Relaxed structures from a DFT study of these cases:
- HfCl4 adsorbed on a full inhibitor layer of aniline (bound by aniline → C6H6N* + ½ H2; 2.0 per nm²), less one molecule per cell, on bare Co(0001)
- the reaction HfCl4 → HfCl3* + Cl* at a full inhibitor layer of aniline (bound by aniline → C6H6N* + ½ H2; 2.0 per nm²), less one molecule per cell, on bare Co(0001)
- HfCl4 adsorbed on a full inhibitor layer of aniline (bound by aniline → C6H6N* + ½ H2; 2.0 per nm²) on bare Co(0001)
- the reaction [C6H5N]H* + HfCl4 → [C6H5N]HfCl3* + HCl at a full inhibitor layer of aniline (bound by aniline → C6H6N* + ½ H2; 2.0 per nm²) on bare Co(0001)

They can include metastable forms and reference structures, such as a clean host or a free molecule. Learned potentials proposed many of the starting structures, and made any amorphous part.

A slab (C12Cl4Co112H12HfN2, net moment 199 μB), relaxed in r2SCAN+rVV10 with the first 56 atoms held:
143
Lattice="13.0347 0 0 -6.5174 11.2884 0 0 0 22.5" pbc="T T F"
Co 3.724 0.537 6
Co 10.242 0.537 6
Co -0.466 1.344 6
Co 6.052 1.344 6
Co 1.862 2.15 6
Co 8.38 2.15 6
Co 4.19 2.957 6
Co 10.707 2.957 6
Co 0 3.763 6
Co 6.517 3.763 6
Co 2.328 4.569 6
Co 8.845 4.569 6
Co -1.862 5.375 6
Co 4.655 5.375 6
Co 0.465 6.182 6
Co 6.983 6.182 6
Co -3.724 6.988 6
Co 2.793 6.988 6
Co -1.397 7.794 6
Co 5.121 7.794 6
Co 0.931 8.601 6
Co 7.448 8.601 6
Co -3.259 9.407 6
Co 3.259 9.407 6
Co -0.931 10.213 6
Co 5.586 10.213 6
Co -5.121 11.02 6
Co 1.397 11.02 6
Co 5.121 0.269 8.001
Co 11.638 0.269 8.001
Co 0.931 1.075 8.001
Co 7.448 1.075 8.001
Co 3.259 1.881 8.001
Co 9.776 1.881 8.001
Co -0.931 2.688 8.001
Co 5.586 2.688 8.001
Co 1.397 3.494 8.001
Co 7.914 3.494 8.001
Co 3.724 4.3 8.001
Co 10.242 4.3 8.001
Co -0.465 5.107 8.001
Co 6.052 5.107 8.001
Co 1.862 5.913 8.001
Co 8.38 5.913 8.001
Co -2.328 6.719 8.001
Co 4.19 6.719 8.001
Co 0 7.526 8.001
Co 6.517 7.526 8.001
Co -4.19 8.332 8.001
Co 2.328 8.332 8.001
Co -1.862 9.138 8.001
Co 4.655 9.138 8.001
Co 0.466 9.945 8.001
Co 6.983 9.945 8.001
Co -3.724 10.751 8.001
Co 2.793 10.751 8.001
Co 6.504 3.748 10.041
Co 0.013 3.78 10.025
Co -1.851 5.375 10.047
Co 7.017 6.176 10.042
Co 0.909 8.602 10.036
Co -3.25 9.41 10.013
Co 3.267 9.443 10.006
Co 1.405 11.034 10.046
Co 3.733 0.53 10.094
Co 10.252 0.57 10.081
Co 6.046 1.345 10.111
Co -0.453 1.355 10.062
Co 1.863 2.127 10.073
Co 8.401 2.136 10.069
Co 4.189 2.944 10.058
Co 10.702 2.968 10.067
Co 2.335 4.579 10.052
Co 8.883 4.58 10.072
Co 4.671 5.393 10.067
Co 0.499 6.222 10.087
Co -3.728 6.995 10.062
Co 2.813 6.968 10.068
Co -1.375 7.793 10.062
Co 5.104 7.79 10.062
Co 7.439 8.621 10.054
Co -0.928 10.246 10.061
Co 5.597 10.212 10.066
Co -5.148 11.034 10.117
Co -0.911 2.717 11.933
Co 1.417 3.483 11.929
Co 7.905 3.532 11.901
Co 3.751 4.287 11.937
Co -0.422 5.129 11.931
Co -2.322 6.722 11.94
Co 6.513 7.506 11.918
Co 2.333 8.367 11.876
Co -1.867 9.14 11.923
Co 11.641 0.284 11.963
Co 3.297 1.876 12.036
Co 6.063 5.112 11.955
Co -4.203 8.328 11.951
Co 4.612 9.152 11.955
Co 0.471 9.971 11.953
Co -3.752 10.676 11.957
Co 2.786 10.767 11.976
Co 5.111 0.245 12.148
Co 0.896 1.111 12.142
Co 7.433 1.083 12.051
Co 9.787 1.947 12.12
Co 5.606 2.693 12.078
Co 10.33 4.344 12.085
Co 1.882 5.892 12.066
Co 8.403 5.911 12.086
Co 4.215 6.737 12.089
Co 0 7.572 12.1
Co 6.929 9.885 12.118
N 4.02 0.882 13.723
N 6.702 2.139 13.68
C 2.762 0.303 13.939
C 7.802 2.999 13.892
C 7.576 4.423 13.884
C -3.873 10.166 13.996
C 9.141 2.486 14.089
C 10.229 3.42 14.148
H 6.557 4.744 14.125
C 10.003 4.832 14.137
C 8.659 5.351 14.099
C -5.189 9.569 14.105
C 0.311 0.526 14.213
C 1.587 1.128 14.152
Hf 2.216 7.865 14.208
C 6.685 10.379 14.18
H 4.232 1.674 14.325
H -3.002 9.604 14.32
H 6.554 1.442 14.407
H 7.774 8.541 14.443
H 9.255 1.492 14.518
H 1.732 2.146 14.5
H 11.195 3.071 14.501
Cl 1.845 5.397 14.478
H -2.241 5.475 14.512
Cl 4.631 7.226 14.493
Cl -0.253 7.988 14.532
H 5.762 9.945 14.547
H -0.529 1.105 14.579
H 8.448 6.28 14.618
Cl 2.577 9.903 15.413

A slab (C12Cl4Co112H12HfN2, net moment 199.2 μB), relaxed in r2SCAN+rVV10 with the first 56 atoms held:
143
Lattice="13.0347 0 0 -6.5174 11.2884 0 0 0 22.5" pbc="T T F"
Co 3.724 0.537 6
Co 10.242 0.537 6
Co -0.466 1.344 6
Co 6.052 1.344 6
Co 1.862 2.15 6
Co 8.38 2.15 6
Co 4.19 2.957 6
Co 10.707 2.957 6
Co 0 3.763 6
Co 6.517 3.763 6
Co 2.328 4.569 6
Co 8.845 4.569 6
Co -1.862 5.375 6
Co 4.655 5.375 6
Co 0.465 6.182 6
Co 6.983 6.182 6
Co -3.724 6.988 6
Co 2.793 6.988 6
Co -1.397 7.794 6
Co 5.121 7.794 6
Co 0.931 8.601 6
Co 7.448 8.601 6
Co -3.259 9.407 6
Co 3.259 9.407 6
Co -0.931 10.213 6
Co 5.586 10.213 6
Co -5.121 11.02 6
Co 1.397 11.02 6
Co 5.121 0.269 8.001
Co 11.638 0.269 8.001
Co 0.931 1.075 8.001
Co 7.448 1.075 8.001
Co 3.259 1.881 8.001
Co 9.776 1.881 8.001
Co -0.931 2.688 8.001
Co 5.586 2.688 8.001
Co 1.397 3.494 8.001
Co 7.914 3.494 8.001
Co 3.724 4.3 8.001
Co 10.242 4.3 8.001
Co -0.465 5.107 8.001
Co 6.052 5.107 8.001
Co 1.862 5.913 8.001
Co 8.38 5.913 8.001
Co -2.328 6.719 8.001
Co 4.19 6.719 8.001
Co 0 7.526 8.001
Co 6.517 7.526 8.001
Co -4.19 8.332 8.001
Co 2.328 8.332 8.001
Co -1.862 9.138 8.001
Co 4.655 9.138 8.001
Co 0.466 9.945 8.001
Co 6.983 9.945 8.001
Co -3.724 10.751 8.001
Co 2.793 10.751 8.001
Co 4.198 2.943 10.049
Co 0.016 3.779 10.023
Co 7.017 6.184 10.046
Co 0.902 8.598 10.035
Co 7.44 8.631 10.05
Co -3.248 9.416 10.012
Co 3.265 9.44 10.007
Co 3.74 0.533 10.097
Co 10.259 0.553 10.062
Co 6.055 1.338 10.122
Co -0.449 1.353 10.058
Co 1.87 2.131 10.071
Co 8.385 2.137 10.051
Co 10.706 2.977 10.059
Co 6.513 3.754 10.054
Co 2.34 4.581 10.052
Co 8.874 4.593 10.088
Co -1.854 5.371 10.062
Co 4.679 5.392 10.063
Co 0.498 6.217 10.089
Co -3.727 6.998 10.064
Co 2.812 6.964 10.065
Co -1.38 7.785 10.066
Co 5.105 7.792 10.056
Co -0.928 10.244 10.057
Co 5.598 10.212 10.07
Co -5.143 11.038 10.121
Co 1.409 11.035 10.059
Co -0.903 2.717 11.922
Co 1.423 3.492 11.928
Co 7.957 3.499 11.924
Co 3.76 4.286 11.929
Co -0.432 5.121 11.936
Co 6.505 7.534 11.911
Co -4.202 8.353 11.933
Co 2.328 8.362 11.867
Co -1.865 9.134 11.921
Co 11.661 0.273 11.966
Co 3.314 1.883 12.035
Co 9.816 1.88 11.98
Co 6.07 5.12 11.963
Co -2.333 6.707 11.957
Co 4.614 9.145 11.952
Co 0.465 9.966 11.956
Co -3.748 10.684 11.964
Co 2.782 10.747 11.993
Co 0.903 1.132 12.137
Co 7.432 1.077 12.088
Co 5.623 2.686 12.064
Co 10.303 4.304 12.116
Co 1.882 5.891 12.074
Co 8.378 5.957 12.094
Co 4.211 6.737 12.075
Co -0.009 7.561 12.1
Co 6.936 9.903 12.129
Co 5.114 0.24 12.153
N 4.048 0.9 13.733
N 6.794 2.214 13.662
C 2.773 0.359 13.945
C 9.149 2.998 13.939
C 7.735 3.249 13.909
C 7.31 4.621 13.911
C -3.91 10.229 14.017
C 1.621 1.222 14.136
H 9.468 1.96 14.113
H 6.245 4.809 14.102
C 8.239 5.691 14.144
C -5.245 9.676 14.129
C 0.324 0.664 14.203
C 10.095 4.056 14.172
C 9.638 5.404 14.176
Hf 2.223 7.907 14.202
C 6.654 10.521 14.181
H 4.265 1.702 14.319
H -3.057 9.643 14.347
H 6.601 1.605 14.455
H 1.796 2.24 14.471
Cl 1.888 5.44 14.5
H -2.709 6.182 14.495
Cl 4.655 7.308 14.482
Cl -0.242 8.021 14.54
H 7.685 8.661 14.491
H 5.716 10.118 14.546
H -0.492 1.278 14.566
H -1.957 3.825 14.563
H 7.869 6.616 14.567
Cl 2.578 9.973 15.358

A slab (C12Cl4Co112H12HfN2, net moment 199.1 μB), relaxed in r2SCAN+rVV10 with the first 56 atoms held:
143
Lattice="13.0347 0 0 -6.5174 11.2884 0 0 0 22.5" pbc="T T F"
Co 3.724 0.537 6
Co 10.242 0.537 6
Co -0.466 1.344 6
Co 6.052 1.344 6
Co 1.862 2.15 6
Co 8.38 2.15 6
Co 4.19 2.957 6
Co 10.707 2.957 6
Co 0 3.763 6
Co 6.517 3.763 6
Co 2.328 4.569 6
Co 8.845 4.569 6
Co -1.862 5.375 6
Co 4.655 5.375 6
Co 0.465 6.182 6
Co 6.983 6.182 6
Co -3.724 6.988 6
Co 2.793 6.988 6
Co -1.397 7.794 6
Co 5.121 7.794 6
Co 0.931 8.601 6
Co 7.448 8.601 6
Co -3.259 9.407 6
Co 3.259 9.407 6
Co -0.931 10.213 6
Co 5.586 10.213 6
Co -5.121 11.02 6
Co 1.397 11.02 6
Co 5.121 0.269 8.001
Co 11.638 0.269 8.001
Co 0.931 1.075 8.001
Co 7.448 1.075 8.001
Co 3.259 1.881 8.001
Co 9.776 1.881 8.001
Co -0.931 2.688 8.001
Co 5.586 2.688 8.001
Co 1.397 3.494 8.001
Co 7.914 3.494 8.001
Co 3.724 4.3 8.001
Co 10.242 4.3 8.001
Co -0.465 5.107 8.001
Co 6.052 5.107 8.001
Co 1.862 5.913 8.001
Co 8.38 5.913 8.001
Co -2.328 6.719 8.001
Co 4.19 6.719 8.001
Co 0 7.526 8.001
Co 6.517 7.526 8.001
Co -4.19 8.332 8.001
Co 2.328 8.332 8.001
Co -1.862 9.138 8.001
Co 4.655 9.138 8.001
Co 0.466 9.945 8.001
Co 6.983 9.945 8.001
Co -3.724 10.751 8.001
Co 2.793 10.751 8.001
Co 0.023 3.781 10.036
Co 6.5 3.75 10.043
Co 2.345 4.555 10.015
Co 7.011 6.171 10.044
Co 2.81 7.015 10.044
Co -3.257 9.407 10.016
Co 1.404 11.032 10.045
Co 3.726 0.534 10.089
Co 10.246 0.561 10.073
Co 6.043 1.345 10.104
Co -0.453 1.355 10.057
Co 1.857 2.129 10.093
Co 8.399 2.139 10.067
Co 4.192 2.941 10.071
Co 10.706 2.969 10.059
Co 8.883 4.58 10.073
Co -1.854 5.373 10.054
Co 4.663 5.383 10.054
Co 0.468 6.216 10.053
Co -3.73 6.992 10.062
Co -1.374 7.797 10.064
Co 5.109 7.801 10.057
Co 0.937 8.597 10.08
Co 7.441 8.618 10.058
Co 3.255 9.426 10.079
Co -0.93 10.239 10.052
Co 5.586 10.203 10.073
Co -5.155 11.032 10.112
Co 11.65 0.299 11.94
Co -0.902 2.724 11.927
Co 7.896 3.545 11.901
Co 1.89 5.899 11.915
Co -2.327 6.725 11.945
Co 6.491 7.495 11.924
Co -1.873 9.137 11.929
Co 0.445 9.972 11.934
Co -3.747 10.685 11.946
Co 7.429 1.094 12.042
Co 3.293 1.882 12.047
Co 1.426 3.515 11.975
Co 3.722 4.291 11.962
Co -0.417 5.125 11.958
Co 6.043 5.124 11.965
Co 4.186 6.695 12.002
Co -4.211 8.326 11.957
Co 2.312 8.31 12.028
Co 4.65 9.131 12.029
Co 2.768 10.812 12.007
Co 5.113 0.252 12.124
Co 0.9 1.106 12.147
Co 9.788 1.962 12.1
Co 5.6 2.704 12.079
Co 10.336 4.349 12.083
Co 8.395 5.916 12.091
Co -0.003 7.543 12.104
Co 6.938 9.881 12.114
N 4.063 0.866 13.725
N 6.706 2.139 13.667
C 2.818 0.266 13.933
C 7.806 2.998 13.888
C 7.582 4.421 13.894
Cl 3.191 9.503 13.906
C -3.793 10.127 13.973
C 9.146 2.483 14.07
C 10.238 3.412 14.133
H 6.564 4.745 14.136
C 10.013 4.823 14.134
C 8.669 5.345 14.103
C -5.099 9.513 14.083
C 0.367 0.452 14.225
C 1.633 1.071 14.153
C 6.765 10.305 14.187
H 4.245 1.676 14.313
Hf 1.653 6.194 14.265
H -2.911 9.573 14.287
H 6.521 1.466 14.407
H 7.883 8.477 14.404
H 9.261 1.486 14.49
H 1.76 2.088 14.507
H 11.204 3.063 14.482
H -2.229 5.458 14.516
H -0.476 1.023 14.599
H 8.464 6.274 14.625
H 5.855 9.851 14.557
Cl -0.027 7.847 14.724
Cl 0.584 4.32 15.25
Cl 3.762 6.297 15.317

A slab (C12Cl4Co112H12HfN2, net moment 199.2 μB), relaxed in r2SCAN+rVV10 with the first 56 atoms held:
143
Lattice="13.0347 0 0 -6.5174 11.2884 0 0 0 22.5" pbc="T T F"
Co 3.724 0.537 6
Co 10.242 0.537 6
Co -0.466 1.344 6
Co 6.052 1.344 6
Co 1.862 2.15 6
Co 8.38 2.15 6
Co 4.19 2.957 6
Co 10.707 2.957 6
Co 0 3.763 6
Co 6.517 3.763 6
Co 2.328 4.569 6
Co 8.845 4.569 6
Co -1.862 5.375 6
Co 4.655 5.375 6
Co 0.465 6.182 6
Co 6.983 6.182 6
Co -3.724 6.988 6
Co 2.793 6.988 6
Co -1.397 7.794 6
Co 5.121 7.794 6
Co 0.931 8.601 6
Co 7.448 8.601 6
Co -3.259 9.407 6
Co 3.259 9.407 6
Co -0.931 10.213 6
Co 5.586 10.213 6
Co -5.121 11.02 6
Co 1.397 11.02 6
Co 5.121 0.269 8.001
Co 11.638 0.269 8.001
Co 0.931 1.075 8.001
Co 7.448 1.075 8.001
Co 3.259 1.881 8.001
Co 9.776 1.881 8.001
Co -0.931 2.688 8.001
Co 5.586 2.688 8.001
Co 1.397 3.494 8.001
Co 7.914 3.494 8.001
Co 3.724 4.3 8.001
Co 10.242 4.3 8.001
Co -0.465 5.107 8.001
Co 6.052 5.107 8.001
Co 1.862 5.913 8.001
Co 8.38 5.913 8.001
Co -2.328 6.719 8.001
Co 4.19 6.719 8.001
Co 0 7.526 8.001
Co 6.517 7.526 8.001
Co -4.19 8.332 8.001
Co 2.328 8.332 8.001
Co -1.862 9.138 8.001
Co 4.655 9.138 8.001
Co 0.466 9.945 8.001
Co 6.983 9.945 8.001
Co -3.724 10.751 8.001
Co 2.793 10.751 8.001
Co 8.382 2.139 10.049
Co 0.026 3.781 10.035
Co 2.35 4.556 10.014
Co 7.009 6.179 10.047
Co 2.81 7.009 10.044
Co -3.254 9.413 10.015
Co -0.929 10.236 10.047
Co 3.733 0.536 10.092
Co 10.251 0.542 10.056
Co 6.052 1.337 10.115
Co -0.451 1.353 10.052
Co 1.863 2.131 10.092
Co 4.2 2.939 10.061
Co 10.709 2.979 10.051
Co 6.51 3.758 10.055
Co 8.873 4.596 10.084
Co -1.856 5.368 10.069
Co 4.671 5.382 10.052
Co 0.464 6.214 10.054
Co -3.727 6.996 10.063
Co -1.379 7.791 10.066
Co 5.108 7.8 10.052
Co 0.934 8.593 10.077
Co 7.441 8.627 10.053
Co 3.253 9.422 10.079
Co 5.589 10.2 10.076
Co -5.15 11.037 10.115
Co 1.406 11.033 10.054
Co 11.673 0.284 11.941
Co -0.896 2.724 11.918
Co 7.95 3.512 11.919
Co 1.883 5.893 11.916
Co 6.483 7.522 11.916
Co -4.209 8.351 11.938
Co -1.869 9.132 11.924
Co 0.447 9.968 11.934
Co 3.312 1.886 12.048
Co 9.817 1.892 11.964
Co 1.432 3.52 11.973
Co 3.731 4.287 11.951
Co -0.427 5.116 11.964
Co 6.051 5.13 11.974
Co -2.337 6.711 11.962
Co 4.181 6.689 11.997
Co 2.308 8.306 12.022
Co 4.649 9.121 12.029
Co -3.742 10.692 11.953
Co 2.772 10.79 12.016
Co 5.12 0.246 12.13
Co 0.904 1.126 12.142
Co 7.429 1.088 12.079
Co 5.619 2.698 12.061
Co 10.306 4.311 12.11
Co 8.368 5.962 12.095
Co -0.011 7.536 12.1
Co 6.946 9.895 12.129
N 6.794 2.214 13.649
N 4.096 0.891 13.733
C 2.834 0.324 13.938
C 9.146 3.002 13.915
C 7.733 3.252 13.9
C 7.309 4.623 13.919
Cl 3.188 9.468 13.909
C -3.818 10.192 13.996
C 1.67 1.165 14.137
H 9.466 1.96 14.073
H 6.245 4.816 14.114
C -5.141 9.617 14.11
C 0.386 0.585 14.217
C 10.096 4.052 14.163
C 9.641 5.398 14.185
C 8.244 5.688 14.153
C 6.744 10.44 14.19
H 4.282 1.709 14.308
Hf 1.672 6.224 14.265
H -2.952 9.615 14.311
H 6.54 1.647 14.455
H 1.827 2.181 14.48
H -1.955 3.814 14.547
H -2.702 6.173 14.507
H 7.813 8.593 14.456
H -0.436 1.187 14.591
H 7.877 6.612 14.579
H 5.821 10.016 14.563
Cl -0.021 7.861 14.735
Cl 0.624 4.35 15.273
Cl 3.799 6.292 15.298

A slab (C12Co112H12N2, net moment 199.5 μB), relaxed in r2SCAN+rVV10 with the first 56 atoms held:
138
Lattice="13.0347 0 0 -6.5174 11.2884 0 0 0 22.5" pbc="T T F"
Co 3.724 0.537 6
Co 10.242 0.537 6
Co -0.466 1.344 6
Co 6.052 1.344 6
Co 1.862 2.15 6
Co 8.38 2.15 6
Co 4.19 2.957 6
Co 10.707 2.957 6
Co 0 3.763 6
Co 6.517 3.763 6
Co 2.328 4.569 6
Co 8.845 4.569 6
Co -1.862 5.375 6
Co 4.655 5.375 6
Co 0.465 6.182 6
Co 6.983 6.182 6
Co -3.724 6.988 6
Co 2.793 6.988 6
Co -1.397 7.794 6
Co 5.121 7.794 6
Co 0.931 8.601 6
Co 7.448 8.601 6
Co -3.259 9.407 6
Co 3.259 9.407 6
Co -0.931 10.213 6
Co 5.586 10.213 6
Co -5.121 11.02 6
Co 1.397 11.02 6
Co 5.121 0.269 8.001
Co 11.638 0.269 8.001
Co 0.931 1.075 8.001
Co 7.448 1.075 8.001
Co 3.259 1.881 8.001
Co 9.776 1.881 8.001
Co -0.931 2.688 8.001
Co 5.586 2.688 8.001
Co 1.397 3.494 8.001
Co 7.914 3.494 8.001
Co 3.724 4.3 8.001
Co 10.242 4.3 8.001
Co -0.465 5.107 8.001
Co 6.052 5.107 8.001
Co 1.862 5.913 8.001
Co 8.38 5.913 8.001
Co -2.328 6.719 8.001
Co 4.19 6.719 8.001
Co 0 7.526 8.001
Co 6.517 7.526 8.001
Co -4.19 8.332 8.001
Co 2.328 8.332 8.001
Co -1.862 9.138 8.001
Co 4.655 9.138 8.001
Co 0.466 9.945 8.001
Co 6.983 9.945 8.001
Co -3.724 10.751 8.001
Co 2.793 10.751 8.001
Co 10.259 0.55 10.049
Co 0.02 3.781 10.033
Co 2.346 4.577 10.042
Co 4.674 5.382 10.049
Co -1.388 7.793 10.046
Co 5.114 7.796 10.038
Co -3.251 9.416 10.02
Co 3.253 9.418 10.043
Co 3.739 0.532 10.099
Co 6.052 1.334 10.129
Co -0.448 1.355 10.061
Co 1.869 2.132 10.08
Co 8.383 2.137 10.057
Co 4.199 2.942 10.057
Co 10.708 2.982 10.06
Co 6.512 3.757 10.061
Co 8.875 4.595 10.088
Co -1.852 5.378 10.076
Co 0.484 6.198 10.054
Co 7.009 6.181 10.055
Co -3.726 6.996 10.071
Co 2.798 6.998 10.062
Co 0.933 8.61 10.051
Co 7.44 8.63 10.055
Co -0.926 10.235 10.064
Co 5.596 10.212 10.07
Co -5.147 11.038 10.127
Co 1.403 11.038 10.057
Co -0.894 2.724 11.929
Co 7.954 3.506 11.926
Co 6.48 7.531 11.927
Co -4.206 8.351 11.936
Co -1.844 9.12 11.94
Co 11.654 0.264 11.962
Co 3.314 1.893 12.038
Co 9.819 1.878 11.977
Co 1.433 3.518 11.953
Co 3.744 4.298 11.95
Co -0.415 5.124 11.961
Co 6.045 5.135 11.987
Co 1.883 5.927 11.987
Co -2.316 6.715 11.984
Co 4.182 6.726 11.978
Co 0.009 7.529 11.987
Co 2.317 8.34 11.982
Co 4.618 9.128 11.963
Co 0.465 9.95 11.968
Co -3.745 10.681 11.969
Co 2.781 10.755 11.963
Co 0.9 1.139 12.143
Co 7.428 1.068 12.103
Co 5.623 2.693 12.061
Co 10.312 4.312 12.12
Co 8.367 5.964 12.091
Co 6.93 9.891 12.147
Co 5.117 0.23 12.167
N 4.047 0.92 13.739
N 6.789 2.22 13.661
C 9.145 3.001 13.931
C 7.733 3.255 13.907
C 7.315 4.63 13.91
C 2.779 0.367 13.951
C -3.884 10.236 14.021
C 1.616 1.214 14.141
H 9.462 1.96 14.092
H 6.25 4.826 14.095
C 8.251 5.696 14.14
C -5.208 9.664 14.132
C 0.327 0.638 14.21
C 10.097 4.051 14.169
C 9.648 5.4 14.174
C 6.679 10.493 14.191
H 4.246 1.736 14.312
H -3.02 9.658 14.335
H 6.54 1.656 14.47
H 1.776 2.235 14.47
H -2.696 6.178 14.488
H 7.743 8.644 14.487
H -0.5 1.241 14.566
H -1.954 3.81 14.553
H 7.89 6.624 14.561
H 5.747 10.079 14.555
